Relaxed surfaces of Mg20Sb13 (P-3)

Miller indices refer to the conventional cell with roughly a = 16.5 Å, c = 7.2 Å. A slab's termination, or an adsorbate's site, needn't be the most stable one. Unless it was free, the lattice is the bulk crystal's, which may come from another functional.

A (30-31) slab (120 Mg and 78 Sb atoms), relaxed in r2SCAN+rVV10 with the first 99 atoms held:
198
Lattice="16.4746 0 0 8.2373 25.9743 0 0 0 28.5907" pbc="T T F"
Sb 7.613 9.462 11.392
Sb 8.237 14.159 11.41
Mg 11.976 24.792 11.378
Mg 13.782 21.588 11.54
Mg 17.127 10.478 11.64
Mg 4.426 4.028 11.746
Mg 2.499 7.269 11.653
Sb 6.328 17.918 11.699
Sb 23.432 22.607 11.696
Sb 13.393 0.363 11.943
Sb 13.941 5.068 12.013
Mg 15.806 18.806 12.033
Mg 6.212 1.44 12.11
Mg 19.638 12.486 12.086
Mg 17.761 15.691 12.053
Sb 12.023 8.848 12.304
Sb 12.689 13.544 12.313
Mg 16.475 24.183 12.308
Mg 5.074 9.906 12.53
Mg 18.499 20.952 12.507
Mg 8.905 3.586 12.583
Mg 6.951 6.701 12.563
Sb 10.771 17.324 12.603
Sb 11.319 22.029 12.674
Sb 1.909 4.474 12.917
Mg 20.286 18.364 12.871
Sb 9.517 25.759 12.92
Mg 7.585 11.914 12.977
Mg 5.739 15.123 12.963
Mg 10.93 0.804 13.077
Sb 16.475 8.233 13.206
Sb 17.099 12.93 13.224
Mg 20.973 23.574 13.238
Mg 22.837 20.365 13.292
Mg 11.449 6.088 13.49
Mg 9.507 9.315 13.465
Sb 15.856 21.381 13.482
Mg 13.318 2.82 13.583
Sb 15.186 16.612 13.566
Mg 10.152 14.568 13.809
Mg 8.237 17.757 13.776
Sb 13.983 25.203 13.845
Sb 6.364 3.824 13.85
Mg 12.059 11.295 13.898
Mg 15.223 0.224 14.088
Sb 4.37 7.635 14.052
Sb 5.065 12.326 14.166
Mg 10.765 19.744 14.237
Mg 8.822 22.991 14.167
Mg 8.237 1.232 14.295
Mg 15.89 5.447 14.424
Mg 13.947 8.694 14.354
Sb 19.646 16.112 14.425
Mg 1.252 2.239 14.503
Sb 20.342 20.803 14.539
Sb 10.729 3.235 14.745
Mg 12.653 17.143 14.693
Sb 18.348 24.614 14.74
Mg 16.475 10.68 14.815
Mg 14.56 13.87 14.782
Sb 9.526 11.825 15.025
Mg 11.394 25.618 15.007
Sb 8.856 7.056 15.108
Mg 15.205 19.122 15.126
Mg 13.262 22.35 15.1
Mg 18.35 8.073 15.298
Mg 3.739 4.864 15.353
Sb 7.613 15.508 15.366
Sb 8.237 20.204 15.384
Mg 5.544 1.66 15.514
Mg 18.973 13.314 15.627
Mg 17.127 16.524 15.614
Sb 15.194 2.679 15.67
Mg 4.426 10.074 15.72
Sb 22.803 23.964 15.673
Sb 13.393 6.409 15.917
Sb 13.941 11.114 15.987
Mg 17.761 21.736 16.027
Mg 15.806 24.852 16.007
Mg 6.212 7.485 16.084
Mg 19.638 18.531 16.06
Mg 8.237 4.255 16.282
Sb 12.023 14.894 16.278
Sb 12.689 19.59 16.287
Mg 10.262 1.024 16.481
Mg 6.951 12.747 16.537
Mg 5.074 15.952 16.504
Sb 3.081 2.101 16.648
Mg 8.905 9.632 16.557
Sb 10.771 23.37 16.577
Mg 20.286 24.41 16.845
Sb 17.755 5.83 16.894
Sb 18.384 10.52 16.891
Mg 22.213 21.169 16.937
Mg 7.585 17.96 16.951
Mg 10.93 6.85 17.051
Mg 12.736 3.645 17.212
Sb 16.475 14.279 17.181
Sb 17.099 18.976 17.198
Sb 16.697 21.163 7.151
Sb 7.344 3.34 7.288
Sb 5.984 11.652 7.615
Sb 21.388 19.943 7.879
Sb 11.778 2.512 7.974
Mg 16.753 23.965 8.121
Sb 10.689 10.943 8.425
Mg 14.188 21.211 8.376
Mg 4.961 3.778 8.592
Mg 16.386 18.921 8.742
Mg 10.373 0.184 8.847
Mg 7.057 0.908 8.813
Sb 9.611 19.422 8.838
Mg 18.933 20.722 8.803
Mg 20.066 12.201 8.89
Sb 16.588 1.783 9.091
Mg 9.371 3.196 9.187
Mg 7.375 5.452 9.157
Mg 5.509 9.356 9.287
Mg 8.131 11.391 9.311
Sb 15.359 10.347 9.481
Mg 13.875 1.796 9.55
Mg 6.09 13.693 9.621
Mg 20.76 17.704 9.574
Mg 7.006 19.788 9.629
Sb 14.244 23.698 9.749
Sb 13.902 18.731 9.915
Mg 21.391 22.005 9.87
Sb 4.399 1.439 10.04
Sb 4.877 6.316 10.041
Mg 12.032 4.36 10.097
Mg 10.087 8.746 10.154
Mg 12.753 10.7 10.196
Mg 16.477 21.738 10.245
Sb 20.039 14.748 10.275
Sb 19.562 9.985 10.537
Mg 10.587 12.882 10.494
Mg 8.849 17.191 10.501
Mg 9.305 21.522 10.716
Sb 18.943 23.171 10.672
Sb 18.279 18.438 10.825
Mg 24.12 25.59 10.835
Sb 9.622 5.768 10.852
Mg 11.429 19.476 10.923
Mg 16.148 3.767 11.046
Mg 14.566 8.1 11.136
Mg 1.953 1.911 11.195
Sb 8.825 1.001 11.253
Mg 15.039 12.496 11.276
Mg 13.208 16.338 11.497
Mg 11.466 11.907 17.139
Sb 7.664 1.414 17.292
Mg 9.686 15.96 17.304
Mg 14.504 0.571 17.404
Mg 10.153 20.37 17.457
Mg 8.584 24.725 17.53
Mg 13.226 8.97 17.728
Sb 6.423 9.974 17.697
Sb 15.057 22.681 17.738
Mg 17.077 2.915 17.755
Sb 5.721 5.118 17.754
Mg 15.424 6.976 17.825
Sb 21.626 18.457 18.045
Mg 15.868 11.209 18.088
Mg 14.128 15.565 18.083
Sb 4.659 13.719 18.284
Mg 11.962 17.734 18.387
Mg 14.627 19.713 18.44
Sb 19.808 22.101 18.515
Mg 12.67 24.151 18.488
Sb 12.051 0.999 18.556
Mg 8.043 6.579 18.579
Mg 3.553 6.586 18.71
Sb 10.716 9.555 18.651
Sb 10.461 4.742 18.793
Mg 3.984 10.783 18.947
Mg 17.743 8.651 18.989
Mg 18.613 14.747 18.976
Mg 2.581 0.732 19.066
Sb 9.359 18.114 19.099
Mg 16.578 17.044 19.278
Mg 19.208 19.095 19.304
Mg 17.307 22.956 19.434
Mg 15.341 25.26 19.421
Sb 16.348 0.722 19.493
Mg 6.037 2.392 19.514
Mg 21.114 16.242 19.695
Mg 9.361 1.54 19.815
Sb 15.133 9.015 19.757
Mg 19.726 24.63 19.988
Mg 6.026 8.415 20.125
Sb 14.024 17.508 20.159
Mg 10.421 7.282 20.273
Sb 4.715 0.059 20.583
Mg 8.117 4.293 20.66
Sb 3.367 8.609 20.726
Sb 18.727 16.801 20.973
Sb 17.359 25.038 21.312
Sb 7.97 6.994 21.421

A (21-31) slab (120 Mg and 78 Sb atoms), relaxed in r2SCAN+rVV10 with the first 100 atoms held:
198
Lattice="17.9932 0 0 1.7238 21.8591 0 0 0 29.2605" pbc="T T F"
Sb 9.212 9.982 11.484
Mg 10.919 15.241 11.462
Mg 17.496 5.647 11.632
Mg 15.065 21.231 11.592
Sb 1.216 10.779 11.682
Sb 16.253 13.689 11.756
Mg 17.882 18.816 11.861
Mg 2.335 3.178 11.957
Mg 6.445 9.392 11.956
Sb 8.233 14.481 12.033
Sb 5.082 17.416 12.021
Mg 5.101 0.728 12.187
Mg 13.599 13.166 12.237
Mg 9.233 6.88 12.264
Sb 15.158 18.259 12.359
Sb 12.067 21.173 12.45
Mg 12.091 4.44 12.529
Mg 16.293 10.683 12.599
Mg 2.375 16.862 12.601
Sb 2.393 0.151 12.703
Mg 10.72 12.547 12.737
Sb 17.324 3.083 12.77
Mg 1.073 8.231 12.873
Mg 5.147 14.41 12.875
Mg 9.35 20.654 12.945
Sb 9.374 3.921 13.024
Sb 6.283 6.835 13.115
Mg 7.842 11.927 13.237
Mg 12.207 18.214 13.21
Mg 14.616 2.507 13.287
Sb 13.208 10.613 13.441
Mg 17.382 0.056 13.517
Sb 16.359 7.677 13.453
Mg 14.996 15.702 13.518
Mg 3.559 6.277 13.613
Sb 5.188 11.405 13.718
Sb 2.231 14.314 13.792
Mg 3.945 19.447 13.842
Mg 6.376 3.862 13.882
Mg 10.522 9.853 14.012
Sb 12.229 15.111 13.99
Mg 9.203 1.358 14.196
Sb 9.15 18.066 14.165
Mg 13.354 7.523 14.285
Mg 17.501 13.764 14.287
Sb 19.225 18.906 14.345
Mg 6.37 17.503 14.445
Sb 16.15 21.804 14.435
Mg 16.142 5.082 14.542
Mg 2.249 11.3 14.578
Sb 6.456 0.899 14.658
Sb 3.391 3.715 14.791
Mg 5.104 8.835 14.885
Mg 9.266 15.056 14.899
Mg 13.428 21.277 14.913
Sb 13.416 4.539 15.007
Sb 10.352 7.354 15.139
Mg 16.283 18.812 15.22
Mg 0.666 3.171 15.256
Sb 2.381 8.308 15.363
Mg 12.161 12.609 15.352
Mg 3.454 0.731 15.513
Sb 17.299 11.206 15.453
Mg 19.024 16.349 15.511
Mg 7.605 6.895 15.602
Sb 9.382 12.046 15.632
Sb 6.302 15.001 15.807
Mg 8.01 20.259 15.786
Mg 10.432 4.391 15.916
Mg 14.586 10.665 15.956
Sb 16.3 15.798 16.005
Sb 13.343 18.708 16.08
Mg 13.249 1.976 16.185
Sb 0.449 0.576 16.344
Mg 17.42 8.197 16.281
Mg 3.535 14.411 16.279
Sb 5.324 19.5 16.357
Mg 2.192 5.746 16.511
Mg 6.324 11.899 16.587
Mg 10.69 18.185 16.56
Sb 10.525 1.418 16.683
Sb 7.434 4.332 16.773
Mg 15.735 0.022 16.925
Mg 9.181 9.458 16.853
Mg 13.384 15.702 16.923
Sb 17.478 5.17 17.027
Sb 14.414 8.102 17.094
Mg 7.811 17.565 17.061
Mg 16.157 13.25 17.197
Mg 2.238 19.429 17.199
Mg 4.717 3.814 17.269
Sb 6.465 8.94 17.348
Sb 3.374 11.854 17.438
Mg 7.575 1.373 17.534
Mg 11.707 7.526 17.611
Mg 4.933 16.946 17.561
Mg 14.472 5.075 17.841
Sb 13.45 12.696 17.777
Sb 10.299 15.631 17.764
Mg 12.087 20.72 17.842
Sb 12.112 5.931 7.09
Sb 1.1 8.904 7.29
Sb 7.839 12.209 7.615
Mg 9.872 4.509 8.023
Mg 14.304 7.463 7.97
Sb 14.819 15.895 8.011
Mg 5.19 11.704 8.293
Sb 3.813 19.751 8.34
Mg 18.426 6.669 8.607
Mg 12.16 15.501 8.615
Sb 9.094 1.797 8.684
Mg 7.793 9.59 8.895
Mg 19.154 19.241 8.957
Mg 10.826 7.296 9.136
Sb 16.053 5.364 9.192
Mg 17.58 10.007 9.239
Mg 14.734 13.273 9.213
Sb 14.798 10.012 9.33
Mg 6.457 1.325 9.388
Sb 8.157 6.45 9.352
Mg 13.209 4.891 9.484
Sb 5.095 9.179 9.528
Mg 3.67 17.13 9.514
Mg 6.754 13.927 9.632
Mg 2.379 8.789 9.723
Sb 4.002 13.904 9.806
Sb 11.963 12.974 9.933
Mg 10.73 20.886 9.887
Mg 9.263 12.378 9.956
Sb 10.934 17.715 10.033
Mg 13.716 17.652 9.989
Sb 18.948 16.689 10.151
Mg 15.885 2.612 10.294
Mg 2.67 21.412 10.346
Mg 5.316 6.287 10.426
Mg 16.264 16.158 10.395
Sb 7.981 20.541 10.446
Sb 17.879 21.369 10.469
Mg 7.904 3.867 10.557
Mg 12.315 9.968 10.748
Mg 5.269 19.95 10.725
Sb 13.151 2.336 10.825
Sb 5.124 3.28 10.889
Mg 15.068 7.627 10.959
Sb 2.23 6.143 11.067
Mg 1.324 13.784 11.088
Mg 10.406 1.917 11.169
Mg 3.942 11.351 11.161
Mg 8.283 17.676 11.412
Sb 12.348 7.031 11.507
Mg 3.299 8.682 18.038
Mg 18.626 11.223 17.965
Sb 2.24 16.465 18.086
Mg 17.455 2.572 18.288
Mg 7.596 14.77 18.342
Sb 17.402 19.354 18.275
Sb 9.354 20.177 18.324
Sb 4.664 1.22 18.425
Mg 10.34 12.485 18.39
Mg 14.668 18.752 18.574
Sb 14.679 2.132 18.661
Mg 6.302 6.424 18.71
Mg 17.227 16.339 18.72
Mg 1.787 0.597 19.006
Sb 3.604 5.885 18.993
Mg 13.324 10.15 19.049
Mg 8.906 4.963 19.094
Sb 11.707 5.006 19.065
Mg 11.92 2.035 19.162
Mg 5.107 20.028 19.239
Sb 18.643 8.717 19.341
Sb 10.626 9.65 19.292
Mg 2.269 13.801 19.342
Mg 15.889 8.637 19.457
Mg 0.907 5.28 19.563
Sb 17.566 13.424 19.652
Mg 16.164 21.416 19.708
Mg 4.883 12.253 19.77
Sb 7.672 12.364 19.785
Mg 9.224 17.617 19.788
Mg 7.889 9.186 19.884
Sb 14.549 16.21 19.935
Mg 3.33 3.17 19.965
Sb 6.458 17.166 19.956
Mg 11.797 15.983 20.139
Mg 14.882 12.884 20.275
Sb 13.475 21.018 20.372
Mg 10.408 7.123 20.539
Mg 3.839 16.239 20.463
Mg 10.854 20.037 20.745
Sb 0.734 2.704 20.762
Mg 17.392 10.845 20.832
Sb 7.753 6.609 21.108
Mg 6.36 14.494 21.195
Mg 13.34 18.294 21.433
Sb 14.741 10.296 21.463
Sb 3.715 13.837 21.799
Sb 10.719 17.647 22.16

A (11-20) slab (80 Mg and 52 Sb atoms), relaxed in r2SCAN+rVV10 with the first 71 atoms held:
132
Lattice="7.235 0 0 0 28.5348 0 0 0 31.4495" pbc="T T F"
Mg 0.024 16.475 11.611
Sb 1.696 26.015 11.645
Sb 5.57 6.947 11.652
Mg 2.65 6.97 11.68
Mg 4.644 25.811 11.695
Mg 7.233 4.452 12.314
Sb 1.653 13.913 12.307
Mg 4.573 13.887 12.279
Sb 5.636 23.325 12.316
Mg 2.681 23.401 12.297
Sb 1.696 1.796 12.9
Mg 2.65 11.348 12.902
Sb 5.57 11.335 12.936
Mg 0.024 20.803 12.941
Mg 4.644 1.941 13.052
Mg 7.211 8.744 13.526
Sb 5.539 27.81 13.519
Sb 1.665 18.282 13.561
Mg 4.585 18.317 13.555
Mg 2.591 27.752 13.72
Sb 5.636 15.756 14.108
Sb 1.653 6.202 14.199
Mg 4.573 6.24 14.191
Mg 2.681 15.735 14.183
Mg 7.233 25.195 14.239
Mg 2.681 3.667 14.838
Mg 7.233 13.156 14.766
Sb 1.653 22.687 14.812
Mg 4.573 22.675 14.849
Sb 5.636 3.721 14.894
Sb 1.599 10.547 15.397
Mg 2.662 20.127 15.442
Mg 0.002 1.112 15.526
Mg 4.554 10.601 15.453
Sb 5.582 20.115 15.479
Mg 2.662 8.028 16.101
Sb 5.582 8.065 16.092
Mg 0.002 17.608 16.052
Mg 4.554 27.067 16.108
Sb 1.599 27.046 16.183
Mg 4.644 15.051 16.571
Mg 2.65 24.485 16.737
Sb 5.57 24.521 16.731
Mg 0.024 5.524 16.766
Sb 1.696 14.992 16.773
Mg 2.591 12.327 17.239
Mg 7.211 21.999 17.35
Sb 1.665 2.932 17.355
Mg 4.585 2.92 17.389
Sb 5.539 12.472 17.391
Mg 2.662 0.38 18.013
Sb 5.582 0.354 17.984
Mg 0.002 9.816 17.978
Mg 4.554 19.401 17.995
Sb 1.599 19.477 17.975
Sb 1.665 7.321 18.64
Mg 4.585 7.298 18.612
Sb 5.539 16.788 18.646
Mg 2.591 16.991 18.596
Mg 7.211 26.327 18.68
Mg 2.671 4.756 19.264
Sb 5.6 4.756 19.264
Mg 0 14.267 19.264
Mg 3.617 14.267 19.264
Sb 1.635 23.779 19.264
Mg 4.564 23.779 19.264
Mg 0.024 2.208 19.849
Mg 4.644 11.544 19.932
Sb 1.696 11.747 19.883
Mg 2.65 21.237 19.917
Sb 5.57 21.214 19.889
Sb 1.848 24.509 6.861
Mg 4.612 24.49 7.317
Sb 1.815 12.733 7.73
Sb 5.614 21.852 7.669
Mg 0.299 15.065 7.779
Mg 2.793 22.136 7.856
Mg 4.647 12.641 8.02
Sb 1.824 0.498 8.403
Mg 4.618 0.524 8.352
Sb 5.617 10.038 8.357
Mg 2.792 10.234 8.527
Sb 1.635 17.307 8.851
Mg 7.229 19.869 8.948
Mg 2.531 26.336 8.87
Sb 5.546 26.49 9.046
Mg 4.423 17.187 9.052
Mg 0.118 23.869 9.082
Mg 0.01 7.795 9.532
Sb 1.567 5.352 9.659
Sb 5.53 14.691 9.718
Mg 2.616 14.584 9.751
Mg 1.118 2.63 10.001
Mg 4.27 4.808 10.081
Mg 0.097 11.897 10.13
Mg 4.685 21.574 10.333
Sb 5.51 2.332 10.366
Sb 1.733 21.545 10.431
Mg 7.15 28.181 10.745
Mg 3.174 0.21 10.925
Sb 1.706 9.545 11.017
Mg 4.651 9.559 10.965
Sb 5.512 18.886 10.991
Mg 2.602 18.95 11.006
Sb 1.655 28.202 20.538
Sb 5.605 9.044 20.553
Mg 2.6 9.096 20.593
Mg 4.58 27.885 20.619
Mg 0.011 19.107 20.988
Sb 1.726 15.936 21.111
Mg 7.166 6.686 21.466
Mg 6.033 16.117 21.498
Mg 0.041 23.018 21.463
Sb 5.353 25.287 21.487
Mg 4.537 4.145 21.789
Sb 1.631 4.128 21.854
Sb 5.503 13.353 21.866
Mg 0.015 10.963 22.027
Mg 0.844 25.913 22.014
Mg 2.71 13.46 22.067
Mg 2.75 1.554 22.196
Mg 2.888 23.919 22.212
Sb 5.509 1.488 22.37
Mg 4.602 20.553 22.427
Mg 2.977 18.033 22.489
Sb 1.822 20.878 22.645
Mg 4.491 8.485 23.065
Sb 1.667 8.727 23.223
Sb 5.672 18.19 23.283
Mg 2.627 6.128 23.525
Mg 6.776 3.548 23.617
Sb 5.429 5.968 23.867

A (11-20) slab (120 Mg and 78 Sb atoms), relaxed in r2SCAN+rVV10 with the first 66 atoms held:
198
Lattice="7.235 0 0 0 28.5348 0 0 0 39.6868" pbc="T T F"
Mg 2.662 8.028 16.101
Sb 5.582 8.065 16.092
Mg 0.002 17.608 16.052
Mg 4.554 27.067 16.108
Sb 1.599 27.046 16.183
Mg 4.644 15.051 16.571
Mg 2.65 24.485 16.737
Sb 5.57 24.521 16.731
Mg 0.024 5.524 16.766
Sb 1.696 14.992 16.773
Mg 2.591 12.327 17.239
Mg 7.211 21.999 17.35
Sb 1.665 2.932 17.355
Mg 4.585 2.92 17.389
Sb 5.539 12.472 17.391
Mg 2.662 0.38 18.013
Sb 5.582 0.354 17.984
Mg 0.002 9.816 17.978
Mg 4.554 19.401 17.995
Sb 1.599 19.477 17.975
Sb 1.665 7.321 18.64
Mg 4.585 7.298 18.612
Sb 5.539 16.788 18.646
Mg 2.591 16.991 18.596
Mg 7.211 26.327 18.68
Mg 2.671 4.756 19.264
Sb 5.6 4.756 19.264
Mg 0 14.267 19.264
Mg 3.617 14.267 19.264
Sb 1.635 23.779 19.264
Mg 4.564 23.779 19.264
Mg 0.024 2.208 19.849
Mg 4.644 11.544 19.932
Sb 1.696 11.747 19.883
Mg 2.65 21.237 19.917
Sb 5.57 21.214 19.889
Mg 2.681 9.133 20.534
Sb 1.653 28.181 20.544
Mg 4.573 28.155 20.516
Sb 5.636 9.058 20.553
Mg 7.233 18.719 20.551
Sb 1.696 16.063 21.138
Mg 2.65 25.615 21.139
Mg 0.024 6.536 21.179
Sb 5.57 25.602 21.173
Mg 4.644 16.208 21.289
Sb 1.665 4.014 21.798
Mg 4.585 4.05 21.792
Sb 5.539 13.543 21.756
Mg 7.211 23.011 21.763
Mg 2.591 13.484 21.957
Sb 5.636 1.489 22.346
Mg 2.681 1.467 22.421
Sb 1.653 20.47 22.436
Mg 4.573 20.507 22.428
Mg 7.233 10.927 22.476
Sb 1.653 8.419 23.05
Mg 7.233 27.423 23.003
Mg 4.573 8.408 23.086
Mg 2.681 17.934 23.076
Sb 5.636 17.988 23.131
Sb 1.599 24.814 23.635
Sb 5.582 5.848 23.716
Mg 2.662 5.86 23.68
Mg 4.554 24.868 23.69
Mg 0.002 15.379 23.763
Sb 1.718 24.368 6.855
Mg 4.481 24.312 7.251
Sb 1.796 12.67 7.73
Sb 5.483 21.692 7.68
Mg 0.271 15.003 7.783
Mg 2.669 22.013 7.913
Mg 4.634 12.591 8.018
Mg 4.443 0.339 8.218
Sb 1.652 0.406 8.298
Sb 5.558 9.969 8.428
Mg 2.747 10.204 8.618
Mg 2.412 26.234 8.836
Sb 1.585 17.267 8.903
Sb 5.453 26.345 8.895
Mg 7.16 19.804 9.035
Mg 7.197 23.704 9.033
Mg 4.375 17.163 9.163
Mg 7.128 7.748 9.616
Sb 1.428 5.278 9.673
Mg 2.612 14.52 9.73
Sb 5.509 14.655 9.729
Mg 0.911 2.562 9.92
Mg 4.115 4.626 10.096
Mg 0.047 11.851 10.148
Sb 5.353 2.128 10.189
Mg 4.606 21.529 10.385
Sb 1.648 21.543 10.522
Mg 7.04 28.066 10.53
Mg 2.981 0.277 10.822
Mg 4.596 9.425 11.037
Sb 1.643 9.489 11.098
Mg 2.549 18.942 11.068
Sb 5.452 18.866 11.089
Sb 5.392 6.728 11.63
Mg 0.074 16.457 11.59
Mg 4.585 25.908 11.558
Mg 2.53 6.884 11.692
Sb 1.673 26.069 11.681
Mg 4.559 13.85 12.294
Sb 1.626 13.889 12.279
Sb 5.566 23.376 12.288
Mg 2.648 23.482 12.33
Mg 0.149 4.571 12.376
Sb 1.667 1.874 12.852
Mg 4.646 1.879 12.913
Sb 5.576 11.297 12.913
Mg 2.664 11.36 12.928
Mg 7.223 20.909 13.024
Sb 5.526 27.779 13.512
Mg 7.191 8.72 13.602
Sb 1.62 18.24 13.611
Mg 4.529 18.238 13.653
Mg 2.61 27.804 13.71
Sb 5.645 15.7 14.106
Mg 2.664 15.678 14.176
Mg 7.191 25.261 14.154
Sb 1.652 6.206 14.282
Mg 4.571 6.185 14.251
Mg 2.697 3.611 14.821
Sb 5.632 3.652 14.838
Mg 7.215 13.129 14.761
Sb 1.622 22.691 14.832
Mg 4.564 22.694 14.82
Mg 0 1.039 15.364
Sb 1.594 10.549 15.406
Mg 4.557 10.608 15.444
Mg 2.641 20.147 15.438
Sb 5.558 20.109 15.467
Mg 2.654 22.297 24.34
Sb 5.579 22.329 24.33
Mg 7.209 3.28 24.358
Sb 1.585 12.855 24.404
Mg 4.542 12.893 24.368
Mg 4.629 0.818 24.861
Mg 2.664 10.292 24.864
Sb 5.561 10.337 24.899
Sb 1.69 0.768 24.965
Mg 7.227 19.753 25.045
Mg 2.673 26.717 25.417
Mg 0.068 7.867 25.58
Sb 1.62 17.108 25.555
Mg 4.546 17.075 25.612
Sb 5.584 26.756 25.564
Mg 4.549 5.064 26.236
Sb 1.596 5.17 26.236
Mg 0.063 24.107 26.16
Sb 5.483 14.508 26.438
Mg 2.596 14.596 26.434
Mg 0.025 12.111 26.848
Mg 4.547 21.491 26.821
Sb 5.555 2.498 26.927
Mg 2.542 2.66 26.935
Sb 1.624 21.556 26.852
Sb 1.675 9.712 27.383
Mg 2.572 18.972 27.398
Mg 4.546 9.826 27.5
Sb 5.498 18.943 27.474
Mg 0.159 28.423 27.461
Mg 4.01 0.241 27.91
Sb 5.521 7.153 27.856
Mg 2.61 7.107 28.027
Sb 1.791 25.968 27.963
Mg 4.669 25.842 28.075
Mg 6.847 16.294 28.38
Sb 5.583 23.32 28.73
Mg 2.6 23.345 28.774
Sb 1.51 13.923 28.918
Mg 7.221 5.032 28.965
Mg 4.447 13.56 29.083
Sb 1.849 1.563 29.456
Mg 0.034 8.796 29.555
Mg 7.145 21.042 29.738
Mg 6.253 1.867 29.781
Sb 5.285 10.978 29.918
Mg 4.434 18.447 30.027
Sb 1.521 18.457 30.051
Mg 0.108 25.268 30.147
Sb 5.552 27.615 30.102
Mg 4.637 6.417 30.424
Mg 0.788 11.606 30.364
Mg 2.688 27.501 30.363
Mg 2.829 9.591 30.49
Mg 2.582 15.899 30.472
Mg 3.069 3.826 30.588
Sb 1.852 6.666 30.746
Sb 5.31 15.762 30.838
Mg 4.465 22.791 31.244
Sb 5.777 4.104 31.325
Sb 1.648 23.043 31.422
Mg 2.559 20.434 31.752
Mg 6.708 17.883 31.857
Sb 5.353 20.28 32.09
